Relaxed structures: Fd-3m C(110) on Pnma MoO3(100)

3 cells of C(110) on 2 of MoO3(100), with [001] along [010]; the film is strained by +3.6% and +3.4% in the plane and −0.5% along its normal. The learned potential PET-MAD placed the film on the substrate, for up to three pairs of terminations. DFT then relaxed up to 6 Å on each side of the interface, with the rest of the substrate held and the rest of the film rigid, and the same atoms of each slab alone.

The strained slab of Fd-3m C(110) alone (C66H6), relaxed in r2SCAN+rVV10:
72
Lattice="3.6869 0 0 0 7.8029 0 0 0 26.88" pbc="T T F"
C 0.803 1.177 6.837
C 0.133 2.475 6.834
C 0.805 3.773 6.839
C 0.139 5.074 6.836
C 0.805 6.375 6.838
C 0.14 7.677 6.838
C 1.89 1.173 7.855
C 2.734 2.472 7.855
C 1.897 3.776 7.854
C 2.74 5.075 7.856
C 1.897 6.375 7.852
C 2.735 7.678 7.854
C 0.927 1.176 9.156
C 0.014 2.478 9.151
C 0.933 3.775 9.152
C 0.017 5.075 9.154
C 0.933 6.377 9.15
C 0.014 7.676 9.15
C 1.855 1.175 10.4
C 2.78 2.476 10.4
C 1.855 3.776 10.4
C 2.78 5.077 10.4
C 1.855 6.377 10.4
C 2.78 7.678 10.4
C 0.936 1.175 11.652
C 0.012 2.475 11.652
C 0.936 3.776 11.652
C 0.012 5.077 11.652
C 0.936 6.377 11.652
C 0.012 7.677 11.652
C 1.855 1.175 12.904
C 2.78 2.476 12.905
C 1.855 3.776 12.904
C 2.78 5.077 12.905
C 1.855 6.377 12.904
C 2.78 7.678 12.905
C 0.936 1.175 14.157
C 0.012 2.475 14.157
C 0.936 3.776 14.157
C 0.012 5.077 14.157
C 0.936 6.377 14.157
C 0.012 7.677 14.157
C 1.855 1.175 15.409
C 2.78 2.476 15.409
C 1.855 3.776 15.409
C 2.78 5.077 15.409
C 1.855 6.377 15.409
C 2.78 7.678 15.409
C 0.937 1.173 16.658
C 0.012 2.474 16.658
C 0.937 3.774 16.658
C 0.012 5.075 16.658
C 0.937 6.375 16.658
C 0.012 7.676 16.658
C 1.861 1.173 17.911
C 2.775 2.474 17.911
C 1.861 3.774 17.911
C 2.775 5.075 17.911
C 1.861 6.375 17.911
C 2.775 7.676 17.911
C 0.908 1.173 19.123
C 0.043 2.474 19.123
C 0.908 3.774 19.123
C 0.043 5.074 19.123
C 0.908 6.375 19.123
C 0.043 7.675 19.123
H 1.491 1.173 20.049
H 3.144 2.468 20.047
H 1.491 3.774 20.049
H 3.144 5.069 20.047
H 1.491 6.375 20.049
H 3.144 7.67 20.047
